Relaxed structures from a DFT study of WF6 adsorbed on aminated monoclinic HfO2(001), with 3.8 bridging NH2 and 3.8 bridging OH per nm²

They can include metastable forms and reference structures, such as a clean host or a free molecule. Learned potentials proposed many of the starting structures, and made any amorphous part.

A slab (F6H24Hf32N8O64W), relaxed in r2SCAN+rVV10 with the first 40 atoms held:
135
Lattice="10.179 0 0 0 10.3684 0 0 0 33" pbc="T T F"
H 4.284 1.05 5.001
H 9.373 1.047 5
H 4.287 6.232 5
H 9.374 6.232 5.001
H 3.098 2.048 5.49
H 8.188 2.046 5.488
H 3.101 7.231 5.486
H 8.187 7.23 5.488
N 3.767 1.36 5.815
N 8.857 1.359 5.814
N 3.769 6.543 5.813
N 8.856 6.543 5.814
O 4.429 3.962 6.258
O 9.518 3.962 6.258
O 4.428 9.146 6.258
O 9.518 9.146 6.258
H 0.518 0.019 6.366
H 5.608 0.019 6.365
H 0.519 5.203 6.365
H 5.607 5.203 6.369
O 1.145 0.739 6.639
O 6.234 0.739 6.64
O 1.146 5.925 6.638
O 6.234 5.923 6.642
Hf 2.993 4.974 7.156
Hf 8.082 4.974 7.157
Hf 2.992 10.159 7.157
Hf 8.082 10.158 7.157
Hf 5.071 2.413 7.383
Hf 10.161 2.412 7.382
Hf 5.071 7.597 7.383
Hf 10.16 7.596 7.383
O 1.775 3.385 7.637
O 6.864 3.384 7.637
O 1.775 8.568 7.637
O 6.864 8.569 7.637
O 3.574 1.24 8.471
O 8.664 1.239 8.471
O 3.574 6.424 8.47
O 8.663 6.423 8.471
O 4.04 3.899 8.77
O 9.124 3.894 8.782
O 4.04 9.078 8.774
O 9.127 9.082 8.778
O 0.785 1.687 9.319
O 5.877 1.687 9.326
O 0.784 6.869 9.323
O 5.873 6.874 9.326
Hf 2.464 2.777 9.649
Hf 7.552 2.777 9.665
Hf 2.462 7.96 9.657
Hf 7.551 7.964 9.659
Hf 4.71 0.214 10.109
Hf 9.786 0.23 10.111
Hf 4.697 5.41 10.106
Hf 9.781 5.41 10.113
O 1.308 4.289 10.372
O 6.409 4.3 10.374
O 1.316 9.484 10.367
O 6.414 9.476 10.387
O 3.133 1.332 11.039
O 3.136 6.521 11.04
O 8.214 6.527 11.049
O 8.211 1.34 11.069
O 3.617 3.842 11.315
O 3.628 9.029 11.334
O 8.718 9.041 11.34
O 8.709 3.852 11.359
O 0.348 0.891 11.998
O 5.437 0.858 12.004
O 0.351 6.073 11.995
O 5.438 6.058 12.015
Hf 7.136 4.936 12.28
Hf 2.054 4.951 12.258
Hf 2.05 10.13 12.267
Hf 7.165 10.151 12.303
Hf 4.263 2.376 12.683
Hf 4.309 7.598 12.724
Hf 9.38 7.6 12.704
Hf 9.375 2.394 12.753
O 5.98 3.428 13.007
O 0.9 8.647 13.026
O 0.858 3.526 13.071
O 6.007 8.668 13.068
O 2.69 1.276 13.601
O 7.824 6.449 13.609
O 2.726 6.465 13.593
O 7.797 1.265 13.686
O 3.193 3.931 13.881
O 3.191 9.123 13.9
O 8.326 9.114 13.935
O 8.239 3.919 13.963
O 4.946 1.771 14.66
O 10.097 1.794 14.684
O 4.964 7.031 14.739
O 10.077 6.952 14.717
Hf 1.705 2.752 14.998
Hf 6.635 2.792 14.988
Hf 1.712 7.921 14.977
Hf 6.794 7.943 14.991
Hf 3.746 0.192 15.239
Hf 3.761 5.406 15.194
Hf 8.883 5.406 15.183
Hf 8.929 0.217 15.298
O 5.699 4.603 15.453
O 5.578 9.541 15.709
O 0.564 9.595 15.652
O 0.49 4.416 15.793
H 6.31 5.278 15.869
H 1.148 10.298 16.041
O 2.326 1.218 16.125
H 1.132 5.127 16.072
O 7.475 6.349 16.148
O 2.306 6.382 16.118
O 7.352 1.203 16.154
N 3.054 3.824 16.529
H 5.928 9.978 16.506
N 2.97 8.986 16.566
N 8.063 8.959 16.556
H 3.746 3.148 16.841
N 8.095 3.587 16.822
H 8.78 8.29 16.821
H 3.647 8.313 16.903
H 9.1 3.504 16.976
F 5.853 2.694 17.066
F 9.388 1.183 17.213
H 2.568 4.122 17.369
H 7.617 9.199 17.437
H 2.443 9.288 17.379
H 7.765 4.315 17.458
W 7.493 1.785 18.001
F 6.013 0.506 18.055
F 8.091 0.372 19.049
F 8.811 2.675 19.021
F 6.481 2.609 19.306

A slab (F6H24Hf32N8O64W), relaxed in r2SCAN+rVV10 with the first 40 atoms held:
135
Lattice="10.179 0 0 0 10.3684 0 0 0 33" pbc="T T F"
H 4.284 1.05 5.001
H 9.373 1.047 5
H 4.287 6.232 5
H 9.374 6.232 5.001
H 3.098 2.048 5.49
H 8.188 2.046 5.488
H 3.101 7.231 5.486
H 8.187 7.23 5.488
N 3.767 1.36 5.815
N 8.857 1.359 5.814
N 3.769 6.543 5.813
N 8.856 6.543 5.814
O 4.429 3.962 6.258
O 9.518 3.962 6.258
O 4.428 9.146 6.258
O 9.518 9.146 6.258
H 0.518 0.019 6.366
H 5.608 0.019 6.365
H 0.519 5.203 6.365
H 5.607 5.203 6.369
O 1.145 0.739 6.639
O 6.234 0.739 6.64
O 1.146 5.925 6.638
O 6.234 5.923 6.642
Hf 2.993 4.974 7.156
Hf 8.082 4.974 7.157
Hf 2.992 10.159 7.157
Hf 8.082 10.158 7.157
Hf 5.071 2.413 7.383
Hf 10.161 2.412 7.382
Hf 5.071 7.597 7.383
Hf 10.16 7.596 7.383
O 1.775 3.385 7.637
O 6.864 3.384 7.637
O 1.775 8.568 7.637
O 6.864 8.569 7.637
O 3.574 1.24 8.471
O 8.664 1.239 8.471
O 3.574 6.424 8.47
O 8.663 6.423 8.471
O 4.037 3.901 8.777
O 9.132 3.897 8.773
O 4.038 9.08 8.769
O 9.128 9.079 8.77
O 0.783 1.688 9.32
O 5.87 1.696 9.331
O 0.787 6.869 9.328
O 5.864 6.88 9.336
Hf 2.459 2.781 9.657
Hf 7.554 2.78 9.656
Hf 2.469 7.956 9.658
Hf 7.553 7.958 9.653
Hf 4.699 0.22 10.102
Hf 9.783 0.224 10.101
Hf 4.695 5.408 10.12
Hf 9.797 5.402 10.114
O 1.325 4.302 10.386
O 6.411 4.313 10.356
O 1.314 9.472 10.362
O 6.415 9.488 10.358
O 3.13 1.333 11.029
O 8.215 1.331 11.043
O 8.223 6.518 11.046
O 3.113 6.518 11.091
O 3.623 3.848 11.333
O 8.716 3.84 11.323
O 3.625 9.012 11.316
O 8.712 9.022 11.325
O 0.35 0.875 11.984
O 5.417 0.854 12.014
O 5.419 6.04 12.028
O 0.347 6.061 12.026
Hf 2.065 10.139 12.236
Hf 7.15 4.948 12.263
Hf 2.066 4.96 12.304
Hf 7.134 10.124 12.265
Hf 4.307 2.422 12.705
Hf 9.375 2.386 12.709
Hf 9.359 7.581 12.712
Hf 4.274 7.574 12.751
O 6.019 3.438 12.993
O 0.903 3.464 13.017
O 5.967 8.635 13.019
O 0.871 8.673 13.053
O 2.729 1.286 13.566
O 7.791 1.267 13.599
O 7.797 6.456 13.605
O 2.665 6.461 13.748
O 8.29 3.936 13.893
O 3.232 3.964 13.915
O 3.166 9.132 13.854
O 8.263 9.112 13.891
O 4.972 1.838 14.739
O 10.066 1.758 14.678
O 4.936 7.011 14.755
O 10.04 7.003 14.753
Hf 1.69 2.72 14.923
Hf 6.791 2.749 14.971
Hf 6.768 7.933 14.994
Hf 1.609 8.013 14.965
Hf 3.773 0.22 15.164
Hf 8.835 0.199 15.219
Hf 8.835 5.391 15.225
Hf 3.771 5.398 15.333
O 0.473 4.323 15.619
O 5.617 4.451 15.596
O 0.535 9.666 15.676
O 5.636 9.65 15.655
H 1.173 0.024 15.96
H 6.216 5.16 15.963
H 6.25 10.36 15.982
O 2.303 1.169 16.076
O 7.423 1.231 16.132
O 7.382 6.389 16.114
O 2.186 6.416 16.333
N 3.04 8.995 16.443
N 2.965 3.708 16.503
H 0.75 4.607 16.51
N 8.079 8.986 16.548
H 3.739 3.062 16.635
N 8.041 3.841 16.568
H 3.822 8.404 16.705
H 8.679 3.142 16.93
H 8.763 8.317 16.889
H 2.603 9.303 17.303
H 2.522 3.727 17.415
H 7.505 4.176 17.362
F 4.22 6.128 17.392
H 7.567 9.296 17.368
F 0.992 7.723 17.913
F 0.912 5.133 18.056
W 2.345 6.415 18.25
F 3.375 7.802 18.899
F 3.116 4.978 19.135
F 1.519 6.602 19.911

A slab (F6H24Hf32N8O64W), relaxed in r2SCAN+rVV10 with the first 40 atoms held:
135
Lattice="10.179 0 0 0 10.3684 0 0 0 33" pbc="T T F"
H 4.284 1.05 5.001
H 9.373 1.047 5
H 4.287 6.232 5
H 9.374 6.232 5.001
H 3.098 2.048 5.49
H 8.188 2.046 5.488
H 3.101 7.231 5.486
H 8.187 7.23 5.488
N 3.767 1.36 5.815
N 8.857 1.359 5.814
N 3.769 6.543 5.813
N 8.856 6.543 5.814
O 4.429 3.962 6.258
O 9.518 3.962 6.258
O 4.428 9.146 6.258
O 9.518 9.146 6.258
H 0.518 0.019 6.366
H 5.608 0.019 6.365
H 0.519 5.203 6.365
H 5.607 5.203 6.369
O 1.145 0.739 6.639
O 6.234 0.739 6.64
O 1.146 5.925 6.638
O 6.234 5.923 6.642
Hf 2.993 4.974 7.156
Hf 8.082 4.974 7.157
Hf 2.992 10.159 7.157
Hf 8.082 10.158 7.157
Hf 5.071 2.413 7.383
Hf 10.161 2.412 7.382
Hf 5.071 7.597 7.383
Hf 10.16 7.596 7.383
O 1.775 3.385 7.637
O 6.864 3.384 7.637
O 1.775 8.568 7.637
O 6.864 8.569 7.637
O 3.574 1.24 8.471
O 8.664 1.239 8.471
O 3.574 6.424 8.47
O 8.663 6.423 8.471
O 4.042 3.897 8.775
O 9.126 3.899 8.777
O 4.038 9.081 8.772
O 9.129 9.079 8.767
O 0.783 1.692 9.327
O 5.871 1.689 9.323
O 0.777 6.876 9.33
O 5.877 6.868 9.33
Hf 2.464 2.779 9.657
Hf 7.548 2.781 9.657
Hf 2.463 7.957 9.651
Hf 7.56 7.956 9.658
Hf 4.692 0.226 10.103
Hf 9.788 0.219 10.102
Hf 4.709 5.401 10.116
Hf 9.785 5.408 10.118
O 1.32 4.309 10.36
O 6.411 4.295 10.393
O 1.321 9.482 10.363
O 6.404 9.477 10.356
O 3.126 1.332 11.044
O 8.216 1.333 11.033
O 3.131 6.517 11.046
O 8.204 6.514 11.087
O 3.626 3.84 11.329
O 8.712 3.848 11.334
O 3.618 9.023 11.327
O 8.717 9.01 11.308
O 0.331 0.861 12.007
O 5.439 0.877 11.994
O 0.338 6.049 12.017
O 5.432 6.054 12.026
Hf 7.155 10.138 12.23
Hf 2.058 4.946 12.268
Hf 7.158 4.959 12.31
Hf 2.043 10.127 12.265
Hf 4.29 2.393 12.717
Hf 9.389 2.422 12.706
Hf 4.258 7.574 12.705
Hf 9.367 7.571 12.751
O 0.926 3.435 12.997
O 5.986 3.475 13.046
O 0.869 8.659 13.043
O 5.957 8.658 13.024
O 2.708 1.267 13.6
O 7.819 1.284 13.58
O 2.704 6.453 13.611
O 7.758 6.464 13.731
O 8.25 9.139 13.831
O 3.2 3.933 13.901
O 8.319 3.962 13.917
O 3.171 9.108 13.901
O 4.965 1.786 14.714
O 10.063 1.803 14.727
O 4.963 6.99 14.737
O 10.052 6.989 14.733
Hf 6.784 2.721 14.948
Hf 6.687 8.01 14.933
Hf 1.699 2.743 14.968
Hf 1.668 7.936 15.011
Hf 3.741 0.206 15.22
Hf 8.858 0.211 15.165
Hf 3.754 5.385 15.232
Hf 8.864 5.408 15.351
O 0.544 4.438 15.588
O 5.617 9.667 15.645
O 5.598 4.366 15.688
O 0.498 9.628 15.728
H 1.129 5.135 15.981
H 1.122 10.337 16.03
H 6.262 10.351 15.998
O 7.418 1.149 16.094
O 2.319 1.225 16.134
O 2.328 6.402 16.128
F 8.043 8.997 16.249
O 7.399 6.558 16.311
N 8.075 3.682 16.48
H 5.968 4.702 16.524
H 8.847 3.033 16.6
N 2.961 3.829 16.569
N 2.987 9.004 16.562
H 3.603 3.13 16.921
H 3.667 8.325 16.888
H 7.689 3.795 17.409
H 2.417 4.147 17.364
F 9.319 5.878 17.435
H 2.472 9.305 17.381
F 6.139 7.877 17.758
F 6.468 5.151 18.174
W 7.593 6.722 18.285
F 8.827 8.089 18.406
F 8.452 5.728 19.617
N 6.69 7.27 19.907
H 5.894 7.889 19.914
H 6.981 6.931 20.812
